Relaxed structures: Pnma Ca3SiO(001) on Pm-3m SrTiO3(110)

1 cell of Ca3SiO(001) on 3 of SrTiO3(110), with [100] along [1-11]; the film is strained by +2.0% and +1.9% in the plane and −0.7% along its normal. The learned potential PET-MAD placed the film on the substrate, for up to three pairs of terminations. DFT then relaxed up to 6 Å on each side of the interface, with the rest of the substrate held and the rest of the film rigid, and the same atoms of each slab alone.

The interface (42 Ca, 77 O, 14 Si, 21 Sr and 21 Ti atoms), relaxed in r2SCAN+rVV10:
175
Lattice="3.902 5.5182 0 -7.804 5.5182 0 0 0 56" pbc="T T F"
O -5.85 4.438 6.701
O -1.948 4.438 6.701
O 1.954 4.438 6.701
O 0.002 2.602 7.607
O -3.9 8.12 7.607
O 0.002 8.12 7.607
Ti -1.95 3.034 7.73
Ti 1.952 3.034 7.73
Ti -1.95 8.552 7.73
Sr 0.002 0.075 7.783
Sr -3.901 5.593 7.783
Sr 0.001 5.593 7.783
O -5.852 6.721 9.02
O -1.95 6.721 9.02
O 1.952 6.721 9.02
O -1.952 3.964 9.28
O 1.951 3.964 9.28
O -1.952 9.482 9.28
O -3.902 5.501 10.515
O 0 5.502 10.515
Ti -5.851 5.583 10.507
Ti -1.949 5.583 10.507
Ti 1.953 5.583 10.507
O -3.902 11.02 10.515
Sr -3.901 2.793 10.553
Sr 0.001 2.793 10.553
Sr -3.901 8.312 10.553
O -1.951 1.38 11.9
O -5.853 4.139 11.9
O -1.951 4.139 11.9
O 1.951 4.139 11.9
O -5.853 6.898 11.9
O -1.951 6.898 11.9
Sr 0 0 13.28
O -3.902 2.759 13.28
Ti -1.951 2.759 13.28
O 0 2.759 13.28
Ti 1.951 2.759 13.28
Sr -3.902 5.518 13.28
Sr 0 5.518 13.28
O -3.902 8.277 13.28
Ti -1.951 8.277 13.28
O -1.951 1.38 14.659
O -5.853 4.139 14.659
O -1.951 4.139 14.659
O 1.951 4.139 14.659
O -5.853 6.898 14.659
O -1.951 6.898 14.659
O 0 0 16.039
Sr -3.902 2.759 16.039
Sr 0 2.759 16.039
Ti -5.853 5.518 16.039
O -3.902 5.518 16.039
Ti -1.951 5.518 16.039
O 0 5.518 16.039
Ti 1.951 5.518 16.039
Sr -3.902 8.277 16.039
O -1.951 1.38 17.418
O -5.853 4.139 17.418
O -1.951 4.139 17.418
O 1.951 4.139 17.418
O -5.853 6.898 17.418
O -1.951 6.898 17.418
Sr 0 0 18.798
O -3.902 2.759 18.798
Ti -1.951 2.759 18.798
O 0 2.759 18.798
Ti 1.951 2.759 18.798
Sr -3.902 5.518 18.798
Sr 0 5.518 18.798
O -3.902 8.277 18.798
Ti -1.951 8.277 18.798
O -5.853 4.17 20.184
O -1.941 4.178 20.192
O 1.928 4.185 20.17
O -1.945 1.434 20.29
O -5.829 6.944 20.297
O -1.986 6.939 20.295
Sr -3.907 2.784 21.448
Sr 0.032 2.742 21.456
Ti -1.964 5.531 21.547
Ti 1.957 5.521 21.542
Sr -3.925 8.274 21.48
Ti -5.851 5.541 21.583
O 3.896 5.51 21.591
O -0.001 5.581 21.624
O -3.909 5.418 21.657
O 1.94 3.88 22.844
O -1.774 3.956 22.895
O -2.094 9.463 22.874
O -2.085 6.649 23.205
O 2.026 6.62 23.204
O -5.853 6.67 23.209
O -0.006 8.052 24.061
Ti -1.946 2.772 24.222
Sr -0.017 5.542 24.163
Ti -1.887 8.312 24.226
Sr -3.891 10.97 24.243
Ti 1.937 2.908 24.404
Sr -3.915 5.489 24.371
O -0.03 2.471 24.713
O -3.936 8.134 24.716
O 1.759 4.35 25.44
O -5.596 3.98 25.622
O -2.25 3.827 25.669
Ca -0.287 3.568 26.881
Ca -3.272 8.574 27.019
Ca -3.863 3.553 27.404
Si -1.689 6.239 28.2
O -1.453 2.11 28.327
O -5.755 4.646 28.439
Ca 0.328 0.661 28.653
Si 2.104 3.25 28.655
Ca 1.067 6.279 29.58
Ca -4.402 6.069 29.711
Ca -0.968 3.53 29.976
Ca -2.372 8.831 30.097
Ca 2.228 3.435 31.475
O 0.24 4.791 31.642
Si -3.603 3.421 31.687
O -3.599 7.527 31.665
Si 0.26 0.616 31.752
Ca -1.654 6.169 31.836
Ca -0.583 3.274 33.193
Ca -4.759 6.242 33.202
Ca 1.362 6.033 33.299
Ca -2.807 8.998 33.291
Ca -3.619 3.418 34.682
O -1.668 2.042 34.897
Si 2.223 3.401 34.877
O -5.57 4.8 34.896
Si -1.654 6.2 34.912
Ca 0.285 0.665 35.11
Ca -0.801 3.567 36.495
Ca -4.436 6.122 36.503
Ca 1.149 6.329 36.602
Ca -2.478 8.88 36.594
Ca 2.239 3.428 37.985
Si 0.274 0.641 38.214
Si -3.605 3.441 38.179
O 0.283 4.8 38.198
O -3.619 7.56 38.199
Ca -1.671 6.174 38.413
Ca -0.583 3.274 39.798
Ca -4.759 6.242 39.806
Ca 1.362 6.033 39.904
Ca -2.807 8.998 39.895
Ca -3.619 3.418 41.287
O -1.668 2.042 41.501
Si 2.223 3.401 41.482
O -5.57 4.8 41.5
Si -1.654 6.2 41.517
Ca 0.285 0.665 41.715
Ca -0.801 3.567 43.1
Ca -4.436 6.122 43.108
Ca 1.149 6.329 43.206
Ca -2.478 8.88 43.199
Ca 2.237 3.423 44.631
Si 0.271 0.654 44.81
Si -3.603 3.432 44.792
O 0.267 4.809 44.761
O -3.597 7.561 44.766
Ca -1.678 6.175 44.939
Ca -4.755 6.142 46.23
Ca 1.391 6.177 46.276
Ca -0.616 3.435 46.61
Ca -2.748 8.894 46.673
Si 2.222 3.404 47.908
Ca -3.613 3.417 48.037
Si -1.662 6.163 47.957
O -1.841 1.765 48.129
O -5.404 5.057 48.116
Ca 0.281 0.672 48.16
Ca 0.885 5.66 49.306
Ca -4.231 6.664 49.291

The strained slab of Pnma Ca3SiO(001) alone (42 Ca, 14 O and 14 Si atoms), relaxed in r2SCAN+rVV10:
70
Lattice="3.902 5.5182 0 -7.804 5.5182 0 0 0 35.84" pbc="T T F"
Ca -0.352 3.92 6.799
Ca -3.04 8.436 6.819
O -1.524 2.299 7.983
Ca -3.653 3.393 7.953
O -5.771 4.529 7.999
Ca 0.245 0.652 8.071
Si 2.2 3.414 8.158
Si -1.688 6.176 8.19
Ca -4.535 6.195 9.444
Ca 1.156 6.157 9.505
Ca -0.856 3.395 9.826
Ca -2.531 8.974 9.872
Ca 2.204 3.405 11.178
Si 0.235 0.635 11.31
Si -3.643 3.408 11.288
O 0.265 4.777 11.347
O -3.675 7.54 11.344
Ca -1.704 6.164 11.481
Ca -0.618 3.257 12.915
Ca -4.793 6.225 12.923
Ca 1.327 6.017 13.021
Ca -2.842 8.981 13.012
Ca -3.654 3.402 14.404
O -1.703 2.025 14.618
Si 2.189 3.384 14.599
O -5.604 4.784 14.617
Si -1.688 6.183 14.634
Ca 0.25 0.649 14.832
Ca -0.836 3.551 16.217
Ca -4.47 6.105 16.225
Ca 1.115 6.312 16.323
Ca -2.513 8.864 16.316
Ca 2.204 3.412 17.706
Si 0.24 0.624 17.935
Si -3.64 3.424 17.901
O 0.249 4.784 17.92
O -3.654 7.544 17.921
Ca -1.706 6.158 18.135
Ca -0.618 3.257 19.52
Ca -4.793 6.225 19.528
Ca 1.327 6.017 19.626
Ca -2.842 8.981 19.617
Ca -3.654 3.402 21.009
O -1.703 2.025 21.223
Si 2.189 3.384 21.203
O -5.604 4.784 21.222
Si -1.688 6.183 21.238
Ca 0.25 0.649 21.437
Ca -0.836 3.551 22.821
Ca -4.47 6.105 22.83
Ca 1.115 6.312 22.928
Ca -2.513 8.864 22.92
Ca 2.203 3.406 24.352
Si 0.237 0.637 24.532
Si -3.637 3.416 24.514
O 0.232 4.793 24.483
O -3.631 7.545 24.488
Ca -1.712 6.158 24.66
Ca -4.79 6.125 25.951
Ca 1.356 6.16 25.998
Ca -0.65 3.418 26.332
Ca -2.782 8.877 26.395
Si 2.188 3.388 27.629
Si -1.697 6.147 27.678
Ca -3.648 3.4 27.758
O -5.439 5.04 27.838
Ca 0.247 0.655 27.881
O -1.875 1.748 27.851
Ca 0.851 5.644 29.027
Ca -4.265 6.648 29.012

The interface (42 Ca, 77 O, 14 Si, 21 Sr and 21 Ti atoms), relaxed in r2SCAN+rVV10:
175
Lattice="3.902 5.5182 0 -7.804 5.5182 0 0 0 56" pbc="T T F"
O -5.85 4.438 6.682
O -1.948 4.438 6.682
O 1.954 4.438 6.682
O 0.002 2.602 7.587
O -3.9 8.12 7.587
O 0.002 8.12 7.587
Ti -1.95 3.034 7.71
Ti 1.952 3.034 7.71
Ti -1.95 8.552 7.71
Sr 0.002 0.075 7.764
Sr -3.901 5.593 7.764
Sr 0.001 5.593 7.764
O -5.852 6.721 9
O -1.95 6.721 9
O 1.952 6.721 9
O -1.952 3.964 9.261
O 1.951 3.964 9.261
O -1.952 9.482 9.261
Sr -3.901 2.793 10.534
Sr 0.001 2.793 10.534
O -3.902 5.501 10.495
O 0 5.502 10.495
Ti -5.851 5.583 10.488
Ti -1.949 5.583 10.488
Ti 1.953 5.583 10.488
Sr -3.901 8.312 10.534
O -3.902 11.02 10.495
O -1.951 1.38 11.88
O -5.853 4.139 11.88
O -1.951 4.139 11.88
O 1.951 4.139 11.88
O -5.853 6.898 11.88
O -1.951 6.898 11.88
Sr 0 0 13.26
O -3.902 2.759 13.26
Ti -1.951 2.759 13.26
O 0 2.759 13.26
Ti 1.951 2.759 13.26
Sr -3.902 5.518 13.26
Sr 0 5.518 13.26
O -3.902 8.277 13.26
Ti -1.951 8.277 13.26
O -1.951 1.38 14.639
O -5.853 4.139 14.639
O -1.951 4.139 14.639
O 1.951 4.139 14.639
O -5.853 6.898 14.639
O -1.951 6.898 14.639
O 0 0 16.019
Sr -3.902 2.759 16.019
Sr 0 2.759 16.019
Ti -5.853 5.518 16.019
O -3.902 5.518 16.019
Ti -1.951 5.518 16.019
O 0 5.518 16.019
Ti 1.951 5.518 16.019
Sr -3.902 8.277 16.019
O -1.951 1.38 17.399
O -5.853 4.139 17.399
O -1.951 4.139 17.399
O 1.951 4.139 17.399
O -5.853 6.898 17.399
O -1.951 6.898 17.399
Sr 0 0 18.778
O -3.902 2.759 18.778
Ti -1.951 2.759 18.778
O 0 2.759 18.778
Ti 1.951 2.759 18.778
Sr -3.902 5.518 18.778
Sr 0 5.518 18.778
O -3.902 8.277 18.778
Ti -1.951 8.277 18.778
O -5.85 4.194 20.133
O -1.95 4.192 20.133
O 1.954 4.147 20.198
O -1.931 1.421 20.277
O -5.871 6.94 20.277
O -1.949 6.961 20.264
Sr 0.008 2.745 21.457
Ti -5.879 5.513 21.525
Ti -1.929 5.545 21.506
Sr -3.918 8.274 21.472
Sr 0.003 8.266 21.451
O -3.9 5.513 21.59
O 0.009 5.505 21.571
Ti 1.964 5.539 21.554
O -3.905 10.973 21.605
O -1.915 3.912 22.774
O -1.949 9.395 22.758
O 1.873 3.938 22.969
O -1.905 6.654 23.147
O -5.892 6.62 23.203
O 1.973 6.65 23.159
Sr -3.836 5.459 24.077
Ti -1.984 2.867 24.227
Sr 0.02 5.493 24.203
Ti -1.934 8.398 24.242
Ti 1.929 2.737 24.308
O 0.026 8.09 24.332
O -3.881 8.065 24.406
Sr -3.931 10.92 24.412
O -0.075 2.404 24.569
O -5.732 4.317 25.362
O -1.83 4.256 25.446
O 1.831 3.803 25.789
Ca -0.375 3.064 26.866
Ca -4.902 5.188 27.229
Ca -5.145 8.884 27.893
O 0.357 4.491 28.448
Ca -1.574 5.87 28.43
O -3.561 7.134 28.386
Si -3.358 3.153 28.639
Si -7.319 6.04 28.555
Ca 1.527 5.996 29.714
Ca -2.47 8.734 29.832
Ca -0.314 3.156 30.13
Ca -4.54 6.16 30.179
Ca -3.467 3.139 31.543
O -1.542 1.748 31.717
O -5.442 4.494 31.704
Si -1.575 5.869 31.748
Si -5.392 8.698 31.736
Ca -7.46 5.811 31.798
Ca 1.203 5.925 33.256
Ca -2.411 8.496 33.264
Ca -0.746 3.161 33.362
Ca -4.365 5.737 33.353
Ca -5.453 8.629 34.745
Si -3.515 3.095 34.94
O 0.403 4.492 34.959
Si -7.388 5.891 34.975
O -3.5 7.251 34.958
Ca -1.545 5.874 35.173
Ca 1.552 5.817 36.558
Ca -2.632 8.761 36.566
Ca -0.396 3.059 36.664
Ca -4.585 6.008 36.657
Ca -3.494 3.119 38.048
Si -5.436 8.65 38.242
O -1.549 1.732 38.261
O -5.45 4.492 38.262
Si -1.565 5.856 38.276
Ca -7.406 5.866 38.476
Ca 1.203 5.925 39.861
Ca -2.411 8.496 39.869
Ca -0.746 3.161 39.967
Ca -4.365 5.737 39.958
Ca -5.453 8.629 41.35
Si -3.515 3.095 41.545
O 0.403 4.492 41.564
Si -7.388 5.891 41.58
O -3.5 7.251 41.563
Ca -1.545 5.874 41.778
Ca 1.552 5.817 43.163
Ca -2.632 8.761 43.171
Ca -0.396 3.059 43.269
Ca -4.585 6.008 43.262
Ca -3.442 3.19 44.703
O -1.538 1.718 44.831
O -5.47 4.496 44.833
Si -5.453 8.626 44.824
Si -1.605 5.799 44.863
Ca -7.405 5.864 44.999
Ca 1.159 5.788 46.262
Ca -2.524 8.398 46.267
Ca -0.713 2.973 46.772
Ca -4.556 5.695 46.767
Si -3.601 2.97 47.947
Si -7.487 5.756 48.024
Ca -5.46 8.617 48.034
O 0.485 4.646 48.132
O -3.386 7.385 48.134
Ca -1.619 5.773 48.186
Ca 1.63 6.232 49.352
Ca -2.273 8.994 49.353

The strained slab of Pnma Ca3SiO(001) alone (42 Ca, 14 O and 14 Si atoms), relaxed in r2SCAN+rVV10:
70
Lattice="3.902 5.5182 0 -7.804 5.5182 0 0 0 35.84" pbc="T T F"
Ca -0.841 2.764 6.821
Ca -4.735 5.518 6.819
O 0.307 4.356 8.043
O -3.616 7.13 8.041
Ca -5.39 8.738 8.005
Ca -1.532 5.917 8.14
Si -3.416 3.254 8.158
Si -7.3 6.036 8.199
Ca 1.512 6.016 9.41
Ca -2.454 8.819 9.413
Ca -0.369 3.232 9.902
Ca -4.452 6.117 9.899
Ca -3.496 3.137 11.182
O -1.558 1.769 11.338
O -5.43 4.51 11.337
Si -1.537 5.908 11.337
Si -5.389 8.736 11.303
Ca -7.443 5.832 11.479
Ca 1.206 5.946 12.915
Ca -2.407 8.516 12.923
Ca -0.742 3.181 13.021
Ca -4.362 5.757 13.012
Ca -5.449 8.65 14.404
Si -3.512 3.116 14.598
O 0.407 4.512 14.618
Si -7.384 5.912 14.633
O -3.496 7.271 14.617
Ca -1.542 5.895 14.832
Ca 1.556 5.838 16.216
Ca -2.628 8.781 16.225
Ca -0.393 3.079 16.323
Ca -4.582 6.028 16.315
Ca -3.491 3.14 17.706
O -1.545 1.753 17.92
O -5.446 4.512 17.921
Si -1.562 5.877 17.935
Si -5.433 8.671 17.901
Ca -7.402 5.887 18.134
Ca 1.206 5.946 19.519
Ca -2.407 8.516 19.528
Ca -0.742 3.181 19.625
Ca -4.362 5.757 19.617
Ca -5.449 8.65 21.008
Si -3.512 3.116 21.203
O 0.407 4.512 21.223
Si -7.384 5.912 21.238
O -3.496 7.271 21.222
Ca -1.542 5.895 21.437
Ca 1.556 5.838 22.821
Ca -2.628 8.781 22.829
Ca -0.393 3.079 22.928
Ca -4.582 6.028 22.92
Ca -3.439 3.21 24.361
O -1.534 1.738 24.49
O -5.466 4.517 24.491
Si -1.602 5.82 24.522
Si -5.45 8.646 24.483
Ca -7.401 5.885 24.657
Ca 1.163 5.809 25.921
Ca -2.52 8.418 25.926
Ca -0.709 2.994 26.431
Ca -4.552 5.715 26.426
Si -3.598 2.99 27.605
Si -7.484 5.777 27.682
Ca -5.457 8.637 27.693
O 0.488 4.667 27.791
Ca -1.616 5.794 27.845
O -3.383 7.405 27.793
Ca 1.634 6.253 29.01
Ca -2.269 9.014 29.012

The interface (42 Ca, 77 O, 14 Si, 21 Sr and 21 Ti atoms), relaxed in r2SCAN+rVV10:
175
Lattice="3.902 5.5182 0 -7.804 5.5182 0 0 0 56" pbc="T T F"
O -5.85 4.438 6.657
O -1.948 4.438 6.657
O 1.954 4.438 6.657
O 0.002 2.602 7.563
O -3.9 8.12 7.563
O 0.002 8.12 7.563
Sr 0.002 0.075 7.739
Ti -1.95 3.034 7.686
Ti 1.952 3.034 7.686
Sr -3.901 5.593 7.739
Sr 0.001 5.593 7.739
Ti -1.95 8.552 7.686
O -5.852 6.721 8.976
O -1.95 6.721 8.976
O 1.952 6.721 8.976
O -1.952 3.964 9.236
O 1.951 3.964 9.236
O -1.952 9.482 9.236
Sr -3.901 2.793 10.51
Sr 0.001 2.793 10.51
O -3.902 5.501 10.471
O 0 5.502 10.471
Ti -5.851 5.583 10.463
Ti -1.949 5.583 10.463
Ti 1.953 5.583 10.463
Sr -3.901 8.312 10.51
O -3.902 11.02 10.471
O -1.951 1.38 11.856
O -5.853 4.139 11.856
O -1.951 4.139 11.856
O 1.951 4.139 11.856
O -5.853 6.898 11.856
O -1.951 6.898 11.856
Sr 0 0 13.236
O -3.902 2.759 13.236
Ti -1.951 2.759 13.236
O 0 2.759 13.236
Ti 1.951 2.759 13.236
Sr -3.902 5.518 13.236
Sr 0 5.518 13.236
O -3.902 8.277 13.236
Ti -1.951 8.277 13.236
O -1.951 1.38 14.615
O -5.853 4.139 14.615
O -1.951 4.139 14.615
O 1.951 4.139 14.615
O -5.853 6.898 14.615
O -1.951 6.898 14.615
O 0 0 15.995
Sr -3.902 2.759 15.995
Sr 0 2.759 15.995
Ti -5.853 5.518 15.995
O -3.902 5.518 15.995
Ti -1.951 5.518 15.995
O 0 5.518 15.995
Ti 1.951 5.518 15.995
Sr -3.902 8.277 15.995
O -1.951 1.38 17.374
O -5.853 4.139 17.374
O -1.951 4.139 17.374
O 1.951 4.139 17.374
O -5.853 6.898 17.374
O -1.951 6.898 17.374
Sr 0 0 18.754
O -3.902 2.759 18.754
Ti -1.951 2.759 18.754
O 0 2.759 18.754
Ti 1.951 2.759 18.754
Sr -3.902 5.518 18.754
Sr 0 5.518 18.754
O -3.902 8.277 18.754
Ti -1.951 8.277 18.754
O -5.85 4.194 20.109
O -1.951 4.191 20.11
O 1.954 4.147 20.174
O -1.95 6.961 20.241
O -1.931 1.421 20.253
O -5.871 6.94 20.253
Sr 0.007 2.745 21.433
Sr -3.919 8.274 21.446
Sr 0.004 8.266 21.426
Ti -5.878 5.513 21.501
Ti -1.93 5.544 21.482
O 0.009 5.505 21.548
Ti 1.964 5.538 21.529
O -3.9 5.512 21.568
O -3.906 10.974 21.582
O -1.95 9.394 22.733
O -1.913 3.912 22.754
O 1.872 3.938 22.945
O 1.973 6.65 23.136
O -1.907 6.653 23.127
O -5.893 6.62 23.179
Sr -3.838 5.458 24.058
Ti -1.985 2.865 24.206
Sr 0.019 5.493 24.178
Ti -1.936 8.393 24.214
Ti 1.929 2.736 24.285
O 0.025 8.091 24.309
O -3.883 8.065 24.381
Sr -3.931 10.919 24.378
O -0.074 2.401 24.548
O -5.739 4.312 25.338
O -1.829 4.254 25.425
O 1.834 3.802 25.767
Ca -0.361 3.074 26.84
Ca -4.921 5.136 27.217
Ca -5.118 8.899 27.867
O 0.36 4.497 28.435
Ca -1.561 5.898 28.416
O -3.548 7.154 28.386
Si -3.355 3.136 28.642
Si -7.323 6.034 28.553
Ca 1.514 5.968 29.764
Ca -2.481 8.729 29.885
Ca -0.321 3.136 30.08
Ca -4.555 6.169 30.139
Ca -3.457 3.153 31.543
O -1.513 1.788 31.726
O -5.419 4.532 31.713
Si -1.528 5.934 31.744
Si -5.384 8.717 31.735
Ca -7.443 5.837 31.809
Ca -0.666 3.283 33.263
Ca -4.295 5.833 33.271
Ca 1.291 6.042 33.369
Ca -2.344 8.595 33.36
Ca -5.434 8.656 34.752
Si -3.473 3.156 34.947
O 0.419 4.515 34.966
Si -7.4 5.875 34.982
O -3.484 7.274 34.965
Ca -1.534 5.891 35.18
Ca -0.448 2.989 36.565
Ca -4.618 5.953 36.573
Ca 1.503 5.746 36.671
Ca -2.674 8.713 36.664
Ca -3.489 3.128 38.054
Si -5.449 8.634 38.249
O -1.533 1.756 38.268
O -5.434 4.514 38.269
Si -1.524 5.916 38.283
Ca -7.382 5.901 38.483
Ca -0.666 3.283 39.868
Ca -4.295 5.833 39.876
Ca 1.291 6.042 39.974
Ca -2.344 8.595 39.965
Ca -5.434 8.656 41.357
Si -3.473 3.156 41.552
O 0.419 4.515 41.571
Si -7.4 5.875 41.587
O -3.484 7.274 41.57
Ca -1.534 5.891 41.785
Ca -0.448 2.989 43.169
Ca -4.618 5.953 43.178
Ca 1.503 5.746 43.276
Ca -2.674 8.713 43.269
Ca -3.428 3.21 44.703
O -1.532 1.729 44.836
O -5.459 4.508 44.836
Si -5.464 8.614 44.847
Si -1.579 5.835 44.878
Ca -7.38 5.901 45.01
Ca 1.19 5.857 46.327
Ca -2.474 8.447 46.325
Ca -0.665 3.042 46.724
Ca -4.508 5.76 46.726
Si -3.563 3.028 47.965
Si -7.46 5.798 48.031
Ca -5.444 8.64 48.077
O 0.511 4.692 48.17
Ca -1.608 5.788 48.246
O -3.355 7.425 48.169
Ca 1.673 6.294 49.376
Ca -2.231 9.053 49.374

The strained slab of Pnma Ca3SiO(001) alone (42 Ca, 14 O and 14 Si atoms), relaxed in r2SCAN+rVV10:
70
Lattice="3.902 5.5182 0 -7.804 5.5182 0 0 0 35.84" pbc="T T F"
Ca -0.846 2.756 6.801
Ca -4.741 5.512 6.802
O 0.314 4.361 8.014
O -3.616 7.14 8.015
Ca -5.365 8.776 7.957
Ca -1.516 5.939 8.108
Si -3.409 3.263 8.159
Si -7.304 6.033 8.195
Ca 1.501 6.004 9.463
Ca -2.46 8.808 9.459
Ca -0.362 3.217 9.846
Ca -4.465 6.123 9.851
Ca -3.484 3.157 11.178
O -1.531 1.806 11.341
O -5.409 4.546 11.34
Si -1.498 5.964 11.318
Si -5.384 8.748 11.294
Ca -7.427 5.856 11.484
Ca -0.663 3.305 12.915
Ca -4.292 5.855 12.924
Ca 1.294 6.064 13.021
Ca -2.341 8.617 13.013
Ca -5.431 8.679 14.405
Si -3.47 3.178 14.599
O 0.422 4.537 14.619
Si -7.397 5.897 14.634
O -3.48 7.297 14.618
Ca -1.531 5.913 14.833
Ca -0.445 3.011 16.217
Ca -4.615 5.975 16.226
Ca 1.506 5.768 16.324
Ca -2.67 8.735 16.316
Ca -3.486 3.151 17.707
O -1.53 1.779 17.921
O -5.431 4.537 17.922
Si -1.521 5.938 17.936
Si -5.445 8.656 17.902
Ca -7.379 5.923 18.135
Ca -0.663 3.305 19.52
Ca -4.292 5.855 19.529
Ca 1.294 6.064 19.626
Ca -2.341 8.617 19.618
Ca -5.431 8.679 21.009
Si -3.47 3.178 21.204
O 0.422 4.537 21.224
Si -7.397 5.897 21.239
O -3.48 7.297 21.223
Ca -1.531 5.913 21.437
Ca -0.445 3.011 22.822
Ca -4.615 5.975 22.83
Ca 1.506 5.768 22.928
Ca -2.67 8.735 22.921
Ca -3.425 3.232 24.356
O -1.529 1.751 24.488
O -5.456 4.53 24.489
Si -1.576 5.858 24.531
Si -5.461 8.636 24.5
Ca -7.377 5.923 24.663
Ca 1.193 5.879 25.98
Ca -2.471 8.469 25.977
Ca -0.662 3.065 26.377
Ca -4.505 5.782 26.379
Si -3.56 3.05 27.618
Si -7.457 5.82 27.684
Ca -5.441 8.663 27.729
O 0.514 4.714 27.823
O -3.352 7.447 27.821
Ca -1.605 5.81 27.898
Ca 1.676 6.316 29.028
Ca -2.228 9.075 29.026
